Relaxed structures from a DFT study of the etch step (*C)3Si(OH) + HF(g) + H2O(g) → (*C)3SiF + H2O(g) + H2O(g) (HF replacing OH, with H2O as the proton's relay) on 4H-SiC(0001), with one OH on each top Si atom

They can include metastable forms, forms that only their symmetry keeps from distorting, and reference structures, such as a clean host or a free molecule. Many lattices were held, and may come from another functional. Learned potentials proposed many of the starting structures, and made any amorphous part.

A slab (48 C, 1 F, 27 H, 13 O and 48 Si atoms), relaxed in r2SCAN+rVV10 with the first 36 atoms held:
137
Lattice="10.6518 0 0 -5.3259 9.2248 0 0 0 27.5" pbc="T T F"
H 0 0 6
H 5.326 0 6
H 2.663 1.538 6
H 7.989 1.538 6
H 0 3.075 6
H 5.326 3.075 6
H -2.663 4.613 6
H 2.663 4.613 6
H 0 6.15 6
H 5.326 6.15 6
H -2.663 7.688 6
H 2.663 7.688 6
C 0 0 7.098
C 5.326 0 7.098
C 2.663 1.537 7.098
C 7.989 1.537 7.098
C 0 3.075 7.098
C 5.326 3.075 7.098
C -2.663 4.612 7.098
C 2.663 4.612 7.098
C 0 6.15 7.098
C 5.326 6.15 7.098
C -2.663 7.687 7.098
C 2.663 7.687 7.098
Si 3.551 0 7.729
Si 8.877 0 7.729
Si 0.888 1.537 7.729
Si 6.214 1.537 7.729
Si -1.775 3.075 7.729
Si 3.551 3.075 7.729
Si 0.888 4.612 7.729
Si 6.213 4.612 7.729
Si -1.775 6.15 7.729
Si 3.551 6.15 7.729
Si -4.438 7.687 7.729
Si 0.888 7.687 7.729
C 3.551 0 9.614
C 8.876 0.002 9.616
C 0.888 1.537 9.615
C 6.214 1.537 9.616
C -1.775 3.076 9.616
C 3.552 3.075 9.615
C 0.888 4.611 9.614
C 6.214 4.612 9.616
C -1.776 6.15 9.616
C 3.551 6.151 9.614
C -4.438 7.688 9.616
C 0.888 7.686 9.615
Si -0.001 0 10.246
Si 2.664 1.538 10.242
Si 7.989 1.54 10.247
Si 0 3.074 10.244
Si 5.328 3.074 10.245
Si -2.663 4.613 10.247
Si 2.664 4.613 10.242
Si -0.001 6.148 10.243
Si 5.326 6.15 10.243
Si -2.663 7.689 10.243
Si 2.664 7.688 10.243
Si 0 9.223 10.242
C -0.001 -0.001 12.13
C 2.665 1.54 12.122
C 7.99 1.542 12.131
C 0.001 3.072 12.125
C 5.329 3.072 12.128
C -2.663 4.614 12.132
C 2.664 4.616 12.121
C -0.001 6.145 12.125
C 5.327 6.149 12.125
C -2.662 7.691 12.124
C 2.665 7.689 12.123
C 0 9.22 12.123
Si 1.776 0.005 12.759
Si 7.102 0.001 12.756
Si -0.886 1.538 12.768
Si 4.439 1.532 12.756
Si 1.777 3.079 12.755
Si 7.102 3.078 12.772
Si -0.886 4.606 12.764
Si 4.439 4.61 12.756
Si -3.55 6.156 12.76
Si 1.775 6.153 12.756
Si -0.888 7.682 12.759
Si 4.439 7.685 12.764
C 1.782 0.015 14.648
C 7.106 0.001 14.641
C 4.447 1.523 14.646
C 1.784 3.086 14.638
C 4.446 4.602 14.644
C -3.544 6.167 14.649
C 1.779 6.157 14.643
C -0.881 1.534 14.663
C 7.109 3.083 14.678
C -0.881 4.598 14.656
C -0.882 7.673 14.652
C 4.445 7.679 14.66
Si 0.015 9.207 15.249
Si 8.001 1.529 15.269
Si 2.676 1.556 15.251
Si 0.022 3.066 15.281
Si 5.332 3.062 15.258
Si -2.649 4.635 15.262
Si 2.677 4.624 15.252
Si 0.014 6.133 15.259
Si 5.34 6.136 15.26
Si -2.651 7.708 15.26
Si 2.674 7.69 15.26
Si -5.311 9.218 15.267
O 8.098 1.477 16.911
O 2.79 1.638 16.903
O 0.237 3.048 16.904
O 5.327 2.997 16.919
O -2.547 4.737 16.909
O 2.795 4.685 16.9
O 0.13 6.091 16.912
O 5.457 6.052 16.909
O 2.766 7.706 16.908
O -2.556 7.786 16.911
O -5.158 9.173 16.91
O 0.14 9.165 16.904
H 4.482 2.629 17.246
H 1.979 2 17.303
H 1.954 4.918 17.325
H 7.342 5.191 17.303
H -0.672 5.758 17.346
H 4.624 5.775 17.326
H 1.902 7.775 17.341
H -3.355 8.165 17.314
H -0.674 8.871 17.343
H 7.307 1.151 17.364
H 4.657 9.103 17.392
H -0.483 3.017 17.57
H 6.425 3.044 18.28
H 8.427 3.067 19.034
O 6.914 2.921 19.125
F -1.253 3.139 19.085
H 6.489 3.491 19.772

A slab (48 C, 1 F, 27 H, 13 O and 48 Si atoms), relaxed in r2SCAN+rVV10 with the first 36 atoms held:
137
Lattice="10.6518 0 0 -5.3259 9.2248 0 0 0 27.5" pbc="T T F"
H 0 0 6
H 5.326 0 6
H 2.663 1.538 6
H 7.989 1.538 6
H 0 3.075 6
H 5.326 3.075 6
H -2.663 4.613 6
H 2.663 4.613 6
H 0 6.15 6
H 5.326 6.15 6
H -2.663 7.688 6
H 2.663 7.688 6
C 0 0 7.098
C 5.326 0 7.098
C 2.663 1.537 7.098
C 7.989 1.537 7.098
C 0 3.075 7.098
C 5.326 3.075 7.098
C -2.663 4.612 7.098
C 2.663 4.612 7.098
C 0 6.15 7.098
C 5.326 6.15 7.098
C -2.663 7.687 7.098
C 2.663 7.687 7.098
Si 3.551 0 7.729
Si 8.877 0 7.729
Si 0.888 1.537 7.729
Si 6.214 1.537 7.729
Si -1.775 3.075 7.729
Si 3.551 3.075 7.729
Si 0.888 4.612 7.729
Si 6.213 4.612 7.729
Si -1.775 6.15 7.729
Si 3.551 6.15 7.729
Si -4.438 7.687 7.729
Si 0.888 7.687 7.729
C 3.55 0.001 9.612
C 8.875 0.004 9.617
C 0.886 1.54 9.615
C 6.217 1.537 9.617
C -1.776 3.076 9.62
C 3.555 3.075 9.614
C 0.887 4.609 9.615
C 6.217 4.613 9.617
C -1.778 6.147 9.617
C 3.551 6.15 9.612
C -4.44 7.69 9.613
C 0.887 7.684 9.611
Si -0.002 0.003 10.243
Si 2.662 1.54 10.239
Si 5.333 3.075 10.244
Si 2.663 4.611 10.24
Si -0.002 6.146 10.241
Si 5.327 6.151 10.24
Si -2.664 7.688 10.239
Si 2.662 7.688 10.238
Si 0.001 9.223 10.236
Si 7.991 1.542 10.257
Si -0.003 3.075 10.254
Si -2.662 4.61 10.257
C -0.002 0.003 12.123
C 2.66 1.543 12.116
C -0.005 3.075 12.14
C 5.336 3.074 12.128
C 2.662 4.611 12.117
C -0.003 6.144 12.119
C 5.326 6.151 12.12
C -2.665 7.688 12.118
C 2.661 7.689 12.116
C 0.001 9.221 12.113
C 7.993 1.543 12.151
C -2.662 4.61 12.152
Si 1.775 0.006 12.744
Si 4.438 1.534 12.736
Si 4.438 4.611 12.742
Si 1.773 6.149 12.741
Si -0.889 7.683 12.743
Si 4.436 7.69 12.746
Si 7.1 0.001 12.756
Si -0.878 1.537 12.793
Si 1.766 3.078 12.771
Si 7.104 3.076 12.802
Si -0.883 4.611 12.79
Si -3.551 6.154 12.763
C 1.78 0.013 14.632
C 4.444 1.526 14.613
C 1.757 3.08 14.649
C 4.443 4.606 14.625
C 1.775 6.143 14.628
C -0.89 7.68 14.631
C 4.431 7.682 14.64
C 1.772 9.216 14.637
C -0.87 1.513 14.693
C 7.101 3.072 14.737
C -0.878 4.628 14.686
C -3.554 6.164 14.652
Si 2.677 1.554 15.216
Si 5.306 3.059 15.242
Si 2.669 4.606 15.227
Si 5.319 6.143 15.226
Si 0.012 6.154 15.242
Si -2.655 7.71 15.23
Si 2.656 7.671 15.225
Si -0.001 9.214 15.232
Si 8.009 1.506 15.323
Si -2.647 4.631 15.338
Si -5.308 9.203 15.251
Si -0.045 3.071 15.432
F -1.561 3.102 16.556
O 2.845 1.575 16.877
O 5.177 2.994 16.912
O 2.816 4.692 16.878
O 5.36 6.106 16.891
O 0.141 6.17 16.903
O 2.684 7.666 16.892
O -2.562 7.805 16.892
O -5.165 9.109 16.907
O 0.031 9.188 16.885
O 7.887 1.149 16.973
O 0.679 3.039 17
O -2.825 4.992 16.991
H 7.104 5.632 17.145
H 7.457 0.295 17.156
H 2.042 2.003 17.248
H 4.348 2.521 17.165
H 2.009 4.364 17.31
H 4.578 5.673 17.275
H 1.97 7.126 17.271
H -3.334 8.27 17.263
H 4.75 8.656 17.341
H -0.817 8.903 17.263
H -0.705 6.259 17.364
H -0.011 2.982 17.669
H 7.584 2.215 17.947
H 6.243 3.017 17.971
H 7.577 3.843 17.958
O 7.16 3.029 18.439

A slab (48 C, 1 F, 27 H, 13 O and 48 Si atoms), relaxed in r2SCAN+rVV10 with the first 36 atoms held:
137
Lattice="10.6518 0 0 -5.3259 9.2248 0 0 0 27.5" pbc="T T F"
H 0 0 6
H 5.326 0 6
H 2.663 1.538 6
H 7.989 1.538 6
H 0 3.075 6
H 5.326 3.075 6
H -2.663 4.613 6
H 2.663 4.613 6
H 0 6.15 6
H 5.326 6.15 6
H -2.663 7.688 6
H 2.663 7.688 6
C 0 0 7.098
C 5.326 0 7.098
C 2.663 1.537 7.098
C 7.989 1.537 7.098
C 0 3.075 7.098
C 5.326 3.075 7.098
C -2.663 4.612 7.098
C 2.663 4.612 7.098
C 0 6.15 7.098
C 5.326 6.15 7.098
C -2.663 7.687 7.098
C 2.663 7.687 7.098
Si 3.551 0 7.729
Si 8.877 0 7.729
Si 0.888 1.537 7.729
Si 6.214 1.537 7.729
Si -1.775 3.075 7.729
Si 3.551 3.075 7.729
Si 0.888 4.612 7.729
Si 6.213 4.612 7.729
Si -1.775 6.15 7.729
Si 3.551 6.15 7.729
Si -4.438 7.687 7.729
Si 0.888 7.687 7.729
C 3.551 0 9.616
C 8.877 0.001 9.613
C 0.888 1.537 9.614
C 6.213 1.535 9.616
C -1.776 3.076 9.616
C 3.551 3.076 9.613
C 0.888 4.612 9.615
C 6.214 4.611 9.616
C -1.775 6.151 9.616
C 3.552 6.151 9.615
C -4.437 7.686 9.616
C 0.888 7.686 9.615
Si 0 -0.001 10.242
Si 2.663 1.539 10.243
Si 7.989 1.538 10.242
Si 0 3.074 10.243
Si 5.325 3.073 10.242
Si -2.662 4.615 10.246
Si 2.664 4.614 10.243
Si 0 6.15 10.245
Si 5.327 6.148 10.244
Si -2.662 7.688 10.247
Si 2.664 7.689 10.243
Si -0.001 9.221 10.246
C 2.664 1.542 12.123
C 7.989 1.54 12.123
C 0 3.072 12.125
C 5.325 3.07 12.122
C -2.661 4.617 12.131
C 2.664 4.616 12.122
C 0.001 6.148 12.127
C 5.328 6.145 12.127
C -2.662 7.69 12.133
C 2.664 7.692 12.122
C -5.325 9.222 12.123
C -0.001 9.218 12.13
Si 1.775 0.008 12.757
Si 7.101 0.004 12.761
Si 4.438 1.531 12.76
Si 9.764 1.532 12.758
Si 1.776 3.082 12.758
Si 7.099 3.077 12.753
Si -0.881 4.61 12.762
Si 4.438 4.606 12.76
Si -3.552 6.156 12.766
Si 1.778 6.156 12.758
Si -0.887 7.678 12.774
Si 4.439 7.683 12.757
C 1.78 0.02 14.646
C 4.444 1.523 14.65
C 9.769 1.523 14.648
C 1.78 3.093 14.647
C 7.103 3.083 14.641
C 4.445 4.596 14.649
C 1.785 6.166 14.639
C 4.447 7.673 14.643
C 7.106 0.013 14.652
C -0.876 4.602 14.655
C -3.545 6.161 14.672
C -0.884 7.669 14.677
Si -2.65 4.614 15.215
Si 2.675 1.562 15.256
Si 8.003 1.551 15.258
Si 0.014 3.057 15.264
Si 5.337 3.059 15.263
Si 2.675 4.634 15.258
Si 0.027 6.131 15.298
Si 5.328 6.132 15.273
Si -2.658 7.713 15.262
Si 2.678 7.702 15.256
Si -5.316 9.208 15.252
Si 0.013 9.211 15.267
F -2.615 4.6 16.819
O 2.782 1.636 16.907
O 8.108 1.643 16.905
O 0.13 2.969 16.909
O 5.435 2.983 16.914
O 2.768 4.709 16.906
O 0.248 6.067 16.91
O 5.355 6.088 16.922
O -2.637 7.834 16.92
O 2.813 7.775 16.901
O -5.202 9.134 16.902
O 0.135 9.175 16.916
H 7.276 1.927 17.318
H 1.99 2.021 17.319
H -0.664 2.611 17.336
H 4.616 2.646 17.313
H 1.958 5.092 17.292
H 4.505 5.789 17.291
H 1.989 8.025 17.349
H -3.455 8.253 17.254
H 4.657 8.757 17.321
H -0.689 8.954 17.373
H -0.45 5.999 17.638
H -1.956 6.897 18.334
H 6.417 5.283 18.397
O -1.434 6.263 18.856
H -2.115 5.608 19.11
H 6.558 4.063 19.287
O 6.737 5.008 19.273

A slab (48 C, 1 F, 27 H, 13 O and 48 Si atoms), relaxed in r2SCAN+rVV10 with the first 36 atoms held:
137
Lattice="10.6518 0 0 -5.3259 9.2248 0 0 0 27.5" pbc="T T F"
H 0 0 6
H 5.326 0 6
H 2.663 1.538 6
H 7.989 1.538 6
H 0 3.075 6
H 5.326 3.075 6
H -2.663 4.613 6
H 2.663 4.613 6
H 0 6.15 6
H 5.326 6.15 6
H -2.663 7.688 6
H 2.663 7.688 6
C 0 0 7.098
C 5.326 0 7.098
C 2.663 1.537 7.098
C 7.989 1.537 7.098
C 0 3.075 7.098
C 5.326 3.075 7.098
C -2.663 4.612 7.098
C 2.663 4.612 7.098
C 0 6.15 7.098
C 5.326 6.15 7.098
C -2.663 7.687 7.098
C 2.663 7.687 7.098
Si 3.551 0 7.729
Si 8.877 0 7.729
Si 0.888 1.537 7.729
Si 6.214 1.537 7.729
Si -1.775 3.075 7.729
Si 3.551 3.075 7.729
Si 0.888 4.612 7.729
Si 6.213 4.612 7.729
Si -1.775 6.15 7.729
Si 3.551 6.15 7.729
Si -4.438 7.687 7.729
Si 0.888 7.687 7.729
C 3.55 -0.001 9.616
C 8.877 0.002 9.614
C 0.888 1.537 9.613
C 6.214 1.536 9.615
C -1.776 3.077 9.615
C 3.551 3.075 9.614
C 0.888 4.612 9.614
C 6.214 4.611 9.616
C -1.775 6.151 9.615
C 3.553 6.151 9.615
C -4.438 7.686 9.616
C 0.889 7.686 9.613
Si 0.001 -0.001 10.243
Si 2.664 1.538 10.242
Si 7.989 1.54 10.243
Si 0 3.073 10.241
Si 5.327 3.073 10.244
Si -2.664 4.615 10.246
Si 2.664 4.614 10.242
Si 0.001 6.15 10.241
Si 5.328 6.148 10.246
Si -2.663 7.686 10.247
Si 2.664 7.69 10.242
Si 0 9.222 10.244
C 2.664 1.541 12.123
C 7.989 1.542 12.124
C 0.001 3.07 12.121
C 5.327 3.07 12.125
C -2.663 4.618 12.13
C 2.664 4.617 12.122
C 0.002 6.148 12.121
C 5.329 6.146 12.131
C -2.664 7.688 12.133
C 2.664 7.693 12.122
C -5.324 9.222 12.124
C 0 9.219 12.126
Si 1.777 0.006 12.76
Si 7.102 0.006 12.758
Si 4.439 1.531 12.759
Si 9.764 1.533 12.759
Si 1.776 3.081 12.754
Si 7.103 3.081 12.762
Si -0.884 4.608 12.754
Si 4.439 4.605 12.758
Si -3.551 6.153 12.778
Si 1.777 6.157 12.755
Si -0.887 7.68 12.763
Si 4.438 7.684 12.757
C 1.782 0.016 14.649
C 7.106 0.016 14.647
C 4.443 1.519 14.65
C 1.781 3.09 14.643
C -0.877 4.598 14.633
C 4.442 4.594 14.646
C 1.783 6.168 14.643
C 4.443 7.674 14.644
C 9.768 1.522 14.651
C 7.107 3.086 14.654
C -3.546 6.158 14.69
C -0.883 7.668 14.658
Si 2.672 4.63 15.247
Si 2.675 1.558 15.257
Si 8 1.552 15.265
Si 0.013 3.058 15.254
Si 5.337 3.054 15.258
Si -2.639 4.611 15.277
Si 0.015 6.125 15.255
Si 5.322 6.132 15.267
Si -2.651 7.709 15.271
Si 2.674 7.707 15.257
Si -5.314 9.207 15.255
Si 0.014 9.205 15.259
O 2.765 1.628 16.907
O 8.12 1.611 16.912
O 0.144 2.981 16.902
O 5.465 2.995 16.899
O -2.415 4.657 16.898
O 2.775 4.705 16.901
O 0.108 6.032 16.904
O 5.266 6.076 16.922
O -2.581 7.836 16.929
O 2.768 7.775 16.905
O -5.192 9.13 16.904
O 0.136 9.136 16.907
H 4.436 5.664 17.234
H 1.972 2.021 17.309
H -0.653 2.637 17.337
H 1.975 5.073 17.313
H -0.643 5.54 17.281
H 1.97 8.147 17.315
H -3.319 8.377 17.266
H -0.665 8.8 17.34
H 4.665 8.778 17.337
H 7.305 1.862 17.377
H 4.673 2.684 17.363
H 7.684 4.216 17.577
H 6.254 6.289 18.334
H -2.963 6.625 18.678
O 6.883 6.283 19.092
F 7.239 3.865 19.185
H 7.083 4.846 19.273

A slab (48 C, 1 F, 27 H, 13 O and 48 Si atoms), relaxed in r2SCAN+rVV10 with the first 36 atoms held:
137
Lattice="10.6518 0 0 -5.3259 9.2248 0 0 0 27.5" pbc="T T F"
H 0 0 6
H 5.326 0 6
H 2.663 1.538 6
H 7.989 1.538 6
H 0 3.075 6
H 5.326 3.075 6
H -2.663 4.613 6
H 2.663 4.613 6
H 0 6.15 6
H 5.326 6.15 6
H -2.663 7.688 6
H 2.663 7.688 6
C 0 0 7.098
C 5.326 0 7.098
C 2.663 1.537 7.098
C 7.989 1.537 7.098
C 0 3.075 7.098
C 5.326 3.075 7.098
C -2.663 4.612 7.098
C 2.663 4.612 7.098
C 0 6.15 7.098
C 5.326 6.15 7.098
C -2.663 7.687 7.098
C 2.663 7.687 7.098
Si 3.551 0 7.729
Si 8.877 0 7.729
Si 0.888 1.537 7.729
Si 6.214 1.537 7.729
Si -1.775 3.075 7.729
Si 3.551 3.075 7.729
Si 0.888 4.612 7.729
Si 6.213 4.612 7.729
Si -1.775 6.15 7.729
Si 3.551 6.15 7.729
Si -4.438 7.687 7.729
Si 0.888 7.687 7.729
C 8.876 0 9.616
C 0.888 1.539 9.614
C 6.214 1.538 9.615
C -1.775 3.074 9.616
C 3.552 3.074 9.615
C 0.888 4.613 9.615
C 6.215 4.614 9.616
C -1.776 6.148 9.616
C 3.551 6.149 9.614
C -4.438 7.689 9.615
C 0.887 7.687 9.615
C -1.775 9.223 9.614
Si 0 0.002 10.243
Si 5.326 0 10.242
Si 2.663 1.536 10.241
Si 7.988 1.538 10.246
Si 0 3.077 10.243
Si 5.328 3.077 10.245
Si -2.663 4.61 10.248
Si 2.664 4.612 10.242
Si -0.001 6.15 10.245
Si 5.327 6.152 10.243
Si -2.663 7.686 10.244
Si 2.663 7.686 10.242
C -0.001 0.005 12.124
C 5.327 0.002 12.122
C 2.664 1.533 12.121
C 7.988 1.536 12.131
C 0.001 3.079 12.124
C 5.329 3.08 12.128
C 2.665 4.61 12.122
C 7.99 4.608 12.134
C -0.001 6.152 12.129
C 5.327 6.155 12.123
C -2.663 7.684 12.125
C 2.662 7.683 12.123
Si -0.886 1.544 12.76
Si 4.439 1.542 12.754
Si 1.778 3.069 12.754
Si 7.102 3.072 12.774
Si -0.886 4.614 12.769
Si 4.44 4.62 12.758
Si 1.775 6.143 12.758
Si 7.1 6.147 12.763
Si -0.888 7.692 12.76
Si 4.438 7.693 12.757
Si -3.551 9.22 12.758
Si 1.775 9.219 12.756
C 4.445 1.55 14.64
C 1.787 3.059 14.638
C 4.445 4.63 14.647
C 1.78 6.133 14.65
C 4.441 7.703 14.645
C -3.547 9.211 14.648
C 1.781 9.208 14.646
C -0.882 1.552 14.652
C 7.107 3.066 14.681
C -0.877 4.618 14.665
C 7.103 6.141 14.651
C -0.883 7.702 14.651
Si 2.675 4.593 15.249
Si 0.011 0.014 15.258
Si 5.338 0.019 15.254
Si 2.677 1.518 15.254
Si 8.001 1.516 15.254
Si 0.024 3.081 15.266
Si 5.327 3.092 15.26
Si -2.652 4.618 15.284
Si 0.012 6.166 15.265
Si 5.335 6.17 15.266
Si -2.653 7.674 15.265
Si 2.674 7.668 15.254
O 0.105 0.073 16.908
O 5.451 0.106 16.903
O 2.791 1.432 16.902
O 8.104 1.437 16.907
O 0.24 3.103 16.897
O 5.279 3.143 16.92
O 2.771 4.506 16.903
O -2.698 4.751 16.91
O 0.123 6.257 16.913
O 5.39 6.254 16.913
O -2.554 7.628 16.914
O 2.765 7.605 16.907
H 4.451 3.565 17.227
H 9.938 0.39 17.322
H 4.649 0.471 17.315
H 7.353 0.973 17.315
H 1.989 1.067 17.311
H 1.975 4.103 17.294
H -0.668 6.651 17.318
H 4.599 6.676 17.287
H -3.296 7.151 17.32
H 1.97 7.216 17.308
H -2.107 4.27 17.51
H -0.473 3.036 17.558
H 6.308 2.96 18.236
F -1.538 3.339 18.905
H 8.138 3.055 18.993
O 6.775 2.792 19.099
H 6.373 3.397 19.731

A slab (48 C, 1 F, 27 H, 13 O and 48 Si atoms), relaxed in r2SCAN+rVV10 with the first 36 atoms held:
137
Lattice="10.6518 0 0 -5.3259 9.2248 0 0 0 27.5" pbc="T T F"
H 0 0 6
H 5.326 0 6
H 2.663 1.538 6
H 7.989 1.538 6
H 0 3.075 6
H 5.326 3.075 6
H -2.663 4.613 6
H 2.663 4.613 6
H 0 6.15 6
H 5.326 6.15 6
H -2.663 7.688 6
H 2.663 7.688 6
C 0 0 7.098
C 5.326 0 7.098
C 2.663 1.537 7.098
C 7.989 1.537 7.098
C 0 3.075 7.098
C 5.326 3.075 7.098
C -2.663 4.612 7.098
C 2.663 4.612 7.098
C 0 6.15 7.098
C 5.326 6.15 7.098
C -2.663 7.687 7.098
C 2.663 7.687 7.098
Si 3.551 0 7.729
Si 8.877 0 7.729
Si 0.888 1.537 7.729
Si 6.214 1.537 7.729
Si -1.775 3.075 7.729
Si 3.551 3.075 7.729
Si 0.888 4.612 7.729
Si 6.213 4.612 7.729
Si -1.775 6.15 7.729
Si 3.551 6.15 7.729
Si -4.438 7.687 7.729
Si 0.888 7.687 7.729
C 3.551 0 9.614
C 8.876 0.002 9.616
C 0.888 1.536 9.615
C 6.215 1.536 9.616
C -1.775 3.076 9.616
C 3.552 3.076 9.615
C 0.888 4.611 9.614
C 6.214 4.611 9.615
C -1.776 6.15 9.616
C 3.551 6.152 9.614
C -4.439 7.688 9.615
C 0.888 7.686 9.614
Si -0.001 0 10.246
Si 2.664 1.538 10.242
Si 7.99 1.54 10.248
Si 0 3.073 10.243
Si 5.328 3.073 10.245
Si -2.663 4.612 10.246
Si 2.663 4.614 10.241
Si 0 6.148 10.242
Si 5.326 6.149 10.242
Si -2.663 7.689 10.242
Si 2.663 7.689 10.243
Si 0.001 9.223 10.243
C 2.665 1.54 12.122
C 7.99 1.542 12.134
C 0.001 3.071 12.124
C 5.329 3.07 12.128
C -2.664 4.614 12.131
C 2.664 4.617 12.121
C 0 6.145 12.123
C 5.326 6.147 12.122
C -2.663 7.692 12.123
C 2.663 7.691 12.124
C 0.001 9.22 12.123
C 5.325 9.223 12.129
Si 1.775 0.006 12.758
Si 7.101 0.004 12.763
Si -0.885 1.536 12.769
Si 4.44 1.53 12.758
Si 1.779 3.08 12.753
Si 7.101 3.078 12.773
Si -0.886 4.605 12.759
Si 4.439 4.607 12.754
Si -3.551 6.156 12.756
Si 1.775 6.156 12.757
Si -0.888 7.681 12.757
Si 4.438 7.682 12.76
C 1.78 0.016 14.65
C 7.103 0.01 14.65
C 4.445 1.52 14.647
C 1.788 3.091 14.638
C 4.446 4.598 14.64
C -3.546 6.166 14.647
C 1.779 6.165 14.647
C -0.885 7.671 14.645
C -0.876 1.532 14.665
C 7.107 3.084 14.68
C -0.881 4.597 14.651
C 4.443 7.671 14.651
Si 8 1.533 15.283
Si 2.676 1.557 15.25
Si 0.026 3.069 15.267
Si 5.327 3.057 15.264
Si -2.649 4.633 15.251
Si 2.677 4.633 15.252
Si 0.012 6.136 15.258
Si 5.338 6.13 15.253
Si -2.652 7.707 15.255
Si 2.672 7.703 15.265
Si -5.314 9.208 15.264
Si 0.009 9.203 15.265
O 7.952 1.415 16.91
O 2.771 1.639 16.903
O 0.242 3.048 16.897
O 5.284 3.005 16.924
O -2.548 4.725 16.905
O 2.791 4.724 16.901
O 5.433 6.038 16.907
O 0.107 6.076 16.908
O -2.568 7.771 16.908
O 2.774 7.753 16.913
O -5.208 9.117 16.913
O 0.076 9.123 16.91
H 4.468 2.567 17.237
H 1.979 2.044 17.298
H 1.988 5.088 17.309
H 7.339 5.188 17.284
H 4.615 5.674 17.289
H -0.711 5.756 17.321
H -3.354 8.186 17.303
H 2.035 8.233 17.323
H -0.714 8.717 17.302
H 4.658 8.711 17.315
H 8.597 1.828 17.503
H -0.467 3.099 17.564
H 6.348 2.984 18.264
F -1.494 2.756 18.916
H 8.166 2.963 19.035
O 6.788 3.086 19.147
H 6.494 3.935 19.493

A slab (48 C, 1 F, 27 H, 13 O and 48 Si atoms), relaxed in r2SCAN+rVV10 with the first 36 atoms held:
137
Lattice="10.6518 0 0 -5.3259 9.2248 0 0 0 27.5" pbc="T T F"
H 0 0 6
H 5.326 0 6
H 2.663 1.538 6
H 7.989 1.538 6
H 0 3.075 6
H 5.326 3.075 6
H -2.663 4.613 6
H 2.663 4.613 6
H 0 6.15 6
H 5.326 6.15 6
H -2.663 7.688 6
H 2.663 7.688 6
C 0 0 7.098
C 5.326 0 7.098
C 2.663 1.537 7.098
C 7.989 1.537 7.098
C 0 3.075 7.098
C 5.326 3.075 7.098
C -2.663 4.612 7.098
C 2.663 4.612 7.098
C 0 6.15 7.098
C 5.326 6.15 7.098
C -2.663 7.687 7.098
C 2.663 7.687 7.098
Si 3.551 0 7.729
Si 8.877 0 7.729
Si 0.888 1.537 7.729
Si 6.214 1.537 7.729
Si -1.775 3.075 7.729
Si 3.551 3.075 7.729
Si 0.888 4.612 7.729
Si 6.213 4.612 7.729
Si -1.775 6.15 7.729
Si 3.551 6.15 7.729
Si -4.438 7.687 7.729
Si 0.888 7.687 7.729
C 3.551 0 9.614
C 8.876 0.002 9.616
C 0.888 1.537 9.615
C 6.214 1.536 9.616
C -1.775 3.076 9.616
C 3.552 3.076 9.615
C 0.888 4.611 9.614
C 6.214 4.612 9.616
C -1.776 6.15 9.616
C 3.551 6.151 9.614
C -4.438 7.687 9.615
C 0.888 7.685 9.615
Si -0.001 0 10.245
Si 2.664 1.538 10.241
Si 7.989 1.54 10.246
Si 0 3.074 10.244
Si 5.328 3.073 10.244
Si -2.663 4.613 10.247
Si 2.664 4.614 10.242
Si -0.001 6.147 10.243
Si 5.326 6.15 10.244
Si -2.663 7.689 10.243
Si 2.664 7.688 10.243
Si 0 9.222 10.242
C 2.664 1.54 12.121
C 7.99 1.542 12.131
C 0.001 3.071 12.125
C 5.328 3.071 12.128
C -2.663 4.614 12.132
C 2.664 4.616 12.121
C -0.001 6.144 12.125
C 5.327 6.148 12.125
C -2.662 7.691 12.124
C 2.664 7.689 12.124
C 0 9.219 12.123
C 5.325 9.223 12.129
Si 1.776 0.005 12.758
Si 7.102 0.002 12.756
Si -0.886 1.536 12.767
Si 4.439 1.531 12.755
Si 1.777 3.079 12.755
Si 7.101 3.078 12.771
Si -0.886 4.605 12.765
Si 4.439 4.609 12.756
Si -3.55 6.156 12.76
Si 1.775 6.153 12.757
Si -0.887 7.681 12.759
Si 4.438 7.683 12.763
C 1.782 0.015 14.647
C 7.106 0.003 14.641
C 4.447 1.521 14.645
C 1.784 3.087 14.639
C 4.446 4.601 14.644
C -3.544 6.167 14.65
C 1.779 6.158 14.645
C -0.88 1.532 14.662
C 7.108 3.084 14.676
C -0.882 4.596 14.657
C -0.882 7.671 14.653
C 4.445 7.677 14.658
Si 2.676 1.556 15.25
Si 0.015 9.206 15.249
Si 8.002 1.531 15.267
Si 0.021 3.063 15.281
Si 5.331 3.061 15.257
Si -2.65 4.634 15.263
Si 2.676 4.625 15.253
Si 0.013 6.13 15.262
Si 5.34 6.135 15.259
Si -2.651 7.708 15.261
Si 2.674 7.693 15.26
Si -5.311 9.216 15.266
O 8.116 1.496 16.907
O 2.789 1.639 16.902
O 0.237 3.037 16.903
O 5.319 2.995 16.919
O -2.554 4.736 16.91
O 2.794 4.692 16.902
O 5.452 6.047 16.909
O 0.124 6.083 16.913
O 2.764 7.721 16.909
O -2.556 7.79 16.911
O -5.158 9.158 16.908
O 0.137 9.159 16.904
H 4.478 2.614 17.24
H 1.981 2.012 17.301
H 1.962 4.959 17.324
H 7.339 5.198 17.302
H -0.674 5.735 17.344
H 4.624 5.747 17.318
H 1.904 7.855 17.337
H -3.354 8.176 17.31
H -0.675 8.848 17.336
H 7.328 1.211 17.388
H 4.658 9.045 17.384
H -0.484 3.002 17.569
H 6.41 3.056 18.286
H 8.43 3.075 19.036
O 6.916 2.896 19.115
F -1.252 3.152 19.086
H 6.463 3.377 19.813
